Relaxed structures: Fm-3m Al(111) on Pm-3n Nb3Pt(110)

11 cells of Al(111) on 2 of Nb3Pt(110), with [2-31] along [1-10]; the film is strained by +3.2% and −3.2% in the plane and +0.4% along its normal. The learned potential PET-MAD placed the film on the substrate, for up to three pairs of terminations. DFT then relaxed up to 6 Å on each side of the interface, with the rest of the substrate held and the rest of the film rigid, and the same atoms of each slab alone.

The interface (Al66Nb48Pt16), relaxed in r2SCAN+rVV10:
130
Lattice="0 7.2961 0 -10.3182 0 0 0 0 40.32" pbc="T T F"
Nb -5.161 4.402 6.807
Nb -0.002 4.402 6.807
Nb -7.74 6.551 6.802
Nb -2.581 6.551 6.802
Nb -9.027 1.82 7.67
Nb -6.449 1.823 7.666
Nb -3.868 1.82 7.67
Nb -1.29 1.823 7.666
Nb -7.738 4.573 8.315
Nb -2.579 4.573 8.315
Nb -5.159 6.372 8.315
Nb 0 6.372 8.315
Pt -5.159 3.697 9.47
Pt 0 3.697 9.47
Pt -7.738 7.244 9.475
Pt -2.579 7.244 9.475
Nb -5.161 0.901 10.238
Nb -0.002 0.901 10.238
Nb -7.743 2.747 10.238
Nb -2.584 2.747 10.238
Nb -9.025 5.467 11.191
Nb -6.445 5.47 11.192
Nb -3.866 5.467 11.191
Nb -1.286 5.47 11.192
Nb -7.739 0.912 12.098
Nb -2.58 0.912 12.098
Nb -5.159 2.736 12.098
Nb 0 2.736 12.098
Pt -5.159 0 13.011
Pt 0 0 13.011
Pt -7.739 3.648 13.011
Pt -2.58 3.648 13.011
Nb -5.159 4.56 13.922
Nb 0 4.56 13.922
Nb -7.739 6.384 13.922
Nb -2.58 6.384 13.922
Nb -9.028 1.824 14.835
Nb -6.449 1.824 14.835
Nb -3.869 1.824 14.835
Nb -1.29 1.824 14.835
Nb -7.731 4.548 15.778
Nb -2.576 4.576 15.782
Nb -5.141 6.39 15.779
Nb -0.003 6.377 15.764
Pt -7.748 0.001 16.647
Pt -2.588 0.027 16.666
Pt -10.296 3.639 16.653
Pt -5.141 3.649 16.66
Nb -10.299 0.924 17.522
Nb -5.181 0.963 17.594
Nb -7.693 2.658 17.588
Nb -2.559 2.735 17.558
Nb -6.456 5.474 18.419
Nb -9.02 5.471 18.474
Nb -3.87 5.487 18.529
Nb -1.274 5.495 18.468
Nb -10.243 2.715 19.331
Nb -2.637 0.924 19.363
Nb -5.026 2.867 19.446
Nb -7.732 0.781 19.469
Pt -0.122 0.036 20.176
Pt -7.707 3.615 20.204
Pt -2.346 3.676 20.231
Pt -5.184 0.046 20.273
Al -0.047 4.749 21.054
Al -5.61 5.057 21.078
Al -2.514 6.108 21.13
Al -1.29 1.817 21.81
Al -8.898 2.162 21.937
Al -6.165 2.583 21.988
Al -3.913 0.945 22.155
Al -3.664 3.661 22.231
Al -6.827 7.294 22.193
Al -9.481 6.888 22.31
Al -7.944 4.776 22.356
Al -6.034 4.515 24.188
Al -2.375 0.497 24.327
Al -7.168 1.823 24.337
Al -1.542 3.155 24.337
Al -3.332 5.239 24.31
Al -0.592 5.748 24.314
Al -9.98 1.161 24.358
Al -4.338 2.432 24.446
Al -9.077 3.744 24.429
Al -5.238 7.142 24.419
Al -8.034 6.427 24.484
Al -0.886 0.102 26.651
Al -8.391 0.765 26.651
Al -5.577 1.429 26.651
Al -2.763 2.092 26.651
Al -10.267 2.755 26.651
Al -7.453 3.418 26.651
Al -4.639 4.082 26.651
Al -1.825 4.745 26.651
Al -9.329 5.408 26.651
Al -6.515 6.072 26.651
Al -3.701 6.735 26.651
Al -6.827 0.323 28.955
Al -4.013 0.986 28.955
Al -1.199 1.65 28.955
Al -8.703 2.313 28.955
Al -5.889 2.976 28.955
Al -3.075 3.64 28.955
Al -0.261 4.303 28.955
Al -7.765 4.966 28.955
Al -4.951 5.629 28.955
Al -2.137 6.293 28.955
Al -9.641 6.956 28.955
Al -2.432 0.58 31.251
Al -9.936 1.243 31.251
Al -7.122 1.906 31.251
Al -4.308 2.57 31.251
Al -1.494 3.233 31.251
Al -8.998 3.896 31.251
Al -6.184 4.559 31.251
Al -3.37 5.223 31.251
Al -0.556 5.886 31.251
Al -8.06 6.549 31.251
Al -5.246 7.213 31.251
Al -0.86 0.15 33.572
Al -8.364 0.813 33.572
Al -5.55 1.477 33.572
Al -2.736 2.14 33.572
Al -10.24 2.803 33.572
Al -7.426 3.466 33.572
Al -4.612 4.13 33.572
Al -1.798 4.793 33.572
Al -9.302 5.456 33.572
Al -6.488 6.12 33.572
Al -3.674 6.783 33.572

The strained slab of Fm-3m Al(111) alone (Al66), relaxed in r2SCAN+rVV10:
66
Lattice="0 7.2961 0 -10.3182 0 0 0 0 25.6" pbc="T T F"
Al -6.775 0.243 7.031
Al -3.958 0.905 7.032
Al -1.145 1.569 7.033
Al -8.649 2.231 7.033
Al -5.836 2.895 7.032
Al -3.021 3.558 7.033
Al -0.208 4.22 7.034
Al -7.713 4.884 7.031
Al -4.897 5.547 7.031
Al -2.081 6.21 7.031
Al -9.59 6.875 7.031
Al -2.369 0.489 9.354
Al -9.873 1.152 9.354
Al -7.059 1.815 9.353
Al -4.245 2.478 9.354
Al -1.43 3.142 9.353
Al -8.935 3.805 9.353
Al -6.12 4.468 9.353
Al -3.307 5.132 9.354
Al -0.493 5.795 9.353
Al -7.997 6.458 9.353
Al -5.183 7.121 9.353
Al -0.793 0.087 11.648
Al -8.297 0.751 11.648
Al -5.483 1.414 11.648
Al -2.669 2.077 11.648
Al -10.174 2.74 11.648
Al -7.359 3.404 11.648
Al -4.545 4.067 11.648
Al -1.731 4.73 11.648
Al -9.236 5.393 11.648
Al -6.421 6.057 11.648
Al -3.607 6.72 11.648
Al -6.734 0.308 13.953
Al -3.92 0.972 13.953
Al -1.106 1.635 13.953
Al -8.61 2.298 13.953
Al -5.796 2.961 13.953
Al -2.982 3.625 13.953
Al -0.168 4.288 13.953
Al -7.672 4.951 13.953
Al -4.858 5.615 13.953
Al -2.044 6.278 13.953
Al -9.548 6.941 13.953
Al -2.339 0.565 16.248
Al -9.843 1.228 16.248
Al -7.029 1.892 16.248
Al -4.215 2.555 16.248
Al -1.401 3.218 16.248
Al -8.905 3.881 16.248
Al -6.091 4.545 16.248
Al -3.277 5.208 16.248
Al -0.463 5.871 16.248
Al -7.967 6.534 16.248
Al -5.153 7.198 16.248
Al -0.766 0.135 18.569
Al -8.27 0.799 18.569
Al -5.456 1.462 18.569
Al -2.642 2.125 18.569
Al -10.146 2.788 18.569
Al -7.332 3.452 18.569
Al -4.518 4.115 18.569
Al -1.704 4.778 18.569
Al -9.209 5.442 18.569
Al -6.394 6.105 18.569
Al -3.58 6.768 18.569

The interface (Al66Nb48Pt16), relaxed in r2SCAN+rVV10:
130
Lattice="0 7.2961 0 -10.3182 0 0 0 0 40.32" pbc="T T F"
Nb -7.711 1.014 6.726
Nb -2.552 1.014 6.726
Nb -10.289 2.618 6.732
Nb -5.13 2.618 6.732
Pt -10.312 0.015 7.585
Pt -5.153 0.015 7.585
Pt -7.73 3.623 7.578
Pt -2.571 3.623 7.578
Nb -5.161 4.519 8.329
Nb -0.002 4.519 8.329
Nb -7.743 6.427 8.326
Nb -2.584 6.427 8.326
Nb -9.023 1.821 9.352
Nb -6.443 1.83 9.352
Nb -3.864 1.821 9.352
Nb -1.284 1.83 9.352
Nb -7.743 4.619 10.161
Nb -2.584 4.619 10.161
Nb -5.164 6.319 10.173
Nb -0.004 6.319 10.173
Pt -10.316 3.664 11.118
Pt -5.157 3.664 11.118
Pt -7.738 7.28 11.114
Pt -2.579 7.28 11.114
Nb -5.159 0.912 12.01
Nb 0 0.912 12.01
Nb -7.739 2.736 12.01
Nb -2.58 2.736 12.01
Nb -9.028 5.472 12.922
Nb -6.449 5.472 12.922
Nb -3.869 5.472 12.922
Nb -1.29 5.472 12.922
Nb -7.739 0.912 13.834
Nb -2.58 0.912 13.834
Nb -5.159 2.736 13.834
Nb 0 2.736 13.834
Pt -5.159 0 14.746
Pt 0 0 14.746
Pt -7.739 3.648 14.746
Pt -2.58 3.648 14.746
Nb -5.156 4.574 15.642
Nb -0.008 4.583 15.645
Nb -7.742 6.354 15.647
Nb -2.566 6.338 15.67
Nb -9.035 1.836 16.63
Nb -3.865 1.822 16.562
Nb -1.295 1.812 16.622
Nb -6.434 1.861 16.584
Nb -7.723 4.496 17.496
Nb -10.317 6.45 17.468
Nb -5.136 6.376 17.453
Nb -2.598 4.452 17.564
Pt -7.697 0.038 18.253
Pt -2.591 0.016 18.293
Pt -5.118 3.596 18.323
Pt -0.048 3.658 18.285
Nb -5.208 0.886 19.244
Nb -2.553 2.595 19.572
Nb -7.832 2.799 19.621
Nb -10.143 0.915 19.689
Nb -9.026 5.56 19.919
Nb -6.409 5.398 19.992
Nb -3.846 5.502 20.144
Nb -1.318 5.714 20.077
Al -0.157 3.433 20.839
Al -7.392 0.397 20.942
Al -5.271 3.029 20.895
Al -4.232 0.744 21.846
Al -1.475 1.341 21.945
Al -2.922 3.622 22.09
Al -7.89 4.479 22.143
Al -8.976 1.916 22.24
Al -9.979 6.559 22.218
Al -5.29 5.452 22.453
Al -2.45 6.165 22.48
Al -4.67 2.474 24.102
Al -7.413 1.73 24.437
Al -1.75 3.092 24.418
Al -9.324 3.72 24.387
Al -8.352 6.391 24.431
Al -2.772 0.533 24.455
Al -10.268 1.052 24.465
Al -6.529 4.388 24.537
Al -5.535 7.133 24.466
Al -3.657 5.044 24.56
Al -0.846 5.723 24.56
Al -1.166 0.054 26.746
Al -8.67 0.717 26.746
Al -5.856 1.38 26.746
Al -3.042 2.043 26.746
Al -0.228 2.707 26.746
Al -7.732 3.37 26.746
Al -4.918 4.033 26.746
Al -2.104 4.696 26.746
Al -9.608 5.36 26.746
Al -6.794 6.023 26.746
Al -3.98 6.686 26.746
Al -7.106 0.275 29.051
Al -4.293 0.938 29.051
Al -1.478 1.601 29.051
Al -8.983 2.264 29.051
Al -6.168 2.928 29.051
Al -3.355 3.591 29.051
Al -0.54 4.254 29.051
Al -8.045 4.918 29.051
Al -5.231 5.581 29.051
Al -2.417 6.244 29.051
Al -9.921 6.907 29.051
Al -2.711 0.531 31.347
Al -10.215 1.195 31.347
Al -7.401 1.858 31.347
Al -4.587 2.521 31.347
Al -1.773 3.184 31.347
Al -9.277 3.848 31.347
Al -6.463 4.511 31.347
Al -3.649 5.174 31.347
Al -0.835 5.838 31.347
Al -8.339 6.501 31.347
Al -5.525 7.164 31.347
Al -1.139 0.102 33.668
Al -8.643 0.765 33.668
Al -5.829 1.428 33.668
Al -3.015 2.091 33.668
Al -0.201 2.755 33.668
Al -7.705 3.418 33.668
Al -4.891 4.081 33.668
Al -2.077 4.745 33.668
Al -9.581 5.408 33.668
Al -6.767 6.071 33.668
Al -3.953 6.734 33.668

The interface (Al66Nb48Pt16), relaxed in r2SCAN+rVV10:
130
Lattice="0 7.2961 0 -10.3182 0 0 0 0 40.32" pbc="T T F"
Nb -9.027 1.826 6.636
Nb -6.449 1.814 6.636
Nb -3.868 1.826 6.636
Nb -1.29 1.814 6.636
Nb -7.733 4.58 7.343
Nb -2.574 4.58 7.343
Nb -10.315 6.351 7.348
Nb -5.156 6.351 7.348
Pt -5.163 3.736 8.139
Pt -0.004 3.736 8.139
Pt -7.745 7.199 8.136
Pt -2.586 7.199 8.136
Nb -5.164 0.879 9.111
Nb -0.005 0.879 9.111
Nb -7.743 2.762 9.111
Nb -2.584 2.762 9.111
Nb -9.023 5.465 10.037
Nb -6.443 5.473 10.039
Nb -3.864 5.465 10.037
Nb -1.284 5.473 10.039
Nb -7.745 0.902 10.894
Nb -2.586 0.902 10.894
Nb -5.163 2.745 10.896
Nb -0.004 2.745 10.896
Pt -5.159 0 11.83
Pt 0 0 11.83
Pt -7.739 3.648 11.83
Pt -2.58 3.648 11.83
Nb -5.159 4.56 12.742
Nb 0 4.56 12.742
Nb -7.739 6.384 12.742
Nb -2.58 6.384 12.742
Nb -9.028 1.824 13.654
Nb -6.449 1.824 13.654
Nb -3.869 1.824 13.654
Nb -1.29 1.824 13.654
Nb -7.739 4.56 14.566
Nb -2.58 4.56 14.566
Nb -5.159 6.384 14.566
Nb 0 6.384 14.566
Pt -5.162 3.664 15.471
Pt -0.006 3.676 15.481
Pt -7.744 7.284 15.459
Pt -2.558 7.279 15.481
Nb -5.144 0.935 16.348
Nb -10.312 0.928 16.375
Nb -7.743 2.715 16.367
Nb -2.591 2.718 16.381
Nb -6.449 5.492 17.312
Nb -3.865 5.483 17.328
Nb -9.037 5.504 17.381
Nb -1.296 5.477 17.38
Nb -5.186 2.719 18.139
Nb -7.704 0.864 18.188
Nb -2.584 0.873 18.232
Nb -10.315 2.769 18.169
Pt -7.7 3.613 19.031
Pt -5.178 0.062 19.058
Pt -0.044 0.086 19.077
Pt -2.568 3.613 19.056
Nb -5.144 4.625 19.885
Nb -10.209 4.64 20.09
Nb -7.773 6.342 20.18
Nb -2.608 6.281 20.201
Al -8.945 1.893 20.485
Al -4.109 1.932 20.564
Al -1.319 2.096 20.668
Al -7.012 3.621 21.572
Al -5.293 6.764 21.61
Al -0.145 7.103 21.601
Al -4.023 4.349 22.28
Al -1.375 4.711 22.314
Al -2.759 0.469 22.417
Al -7.63 0.665 22.361
Al -8.849 5.257 22.511
Al -0.566 2.028 23.448
Al -8.136 2.757 24.123
Al -9.186 0.066 24.492
Al -5.394 3.395 24.51
Al -4.407 6.058 24.477
Al -1.54 6.707 24.541
Al -6.226 0.75 24.568
Al -2.542 3.994 24.556
Al -10.133 4.528 24.631
Al -7.213 5.391 24.59
Al -3.467 1.426 24.662
Al -4.724 0.327 26.829
Al -1.91 0.99 26.829
Al -9.414 1.653 26.829
Al -6.6 2.317 26.829
Al -3.786 2.98 26.829
Al -0.972 3.643 26.829
Al -8.476 4.307 26.829
Al -5.662 4.97 26.829
Al -2.848 5.633 26.829
Al -0.034 6.296 26.829
Al -7.538 6.96 26.829
Al -0.347 0.548 29.133
Al -7.851 1.211 29.133
Al -5.037 1.874 29.133
Al -2.223 2.538 29.133
Al -9.727 3.201 29.133
Al -6.913 3.864 29.133
Al -4.099 4.528 29.133
Al -1.285 5.191 29.133
Al -8.789 5.854 29.133
Al -5.975 6.518 29.133
Al -3.161 7.181 29.133
Al -9.084 0.141 31.429
Al -6.269 0.805 31.429
Al -3.456 1.468 31.429
Al -0.641 2.131 31.429
Al -8.146 2.794 31.429
Al -5.332 3.458 31.429
Al -2.518 4.121 31.429
Al -10.022 4.784 31.429
Al -7.207 5.447 31.429
Al -4.394 6.111 31.429
Al -1.579 6.774 31.429
Al -4.697 0.375 33.75
Al -1.883 1.038 33.75
Al -9.387 1.701 33.75
Al -6.573 2.365 33.75
Al -3.759 3.028 33.75
Al -0.945 3.691 33.75
Al -8.449 4.355 33.75
Al -5.635 5.018 33.75
Al -2.821 5.681 33.75
Al -0.007 6.344 33.75
Al -7.511 7.008 33.75
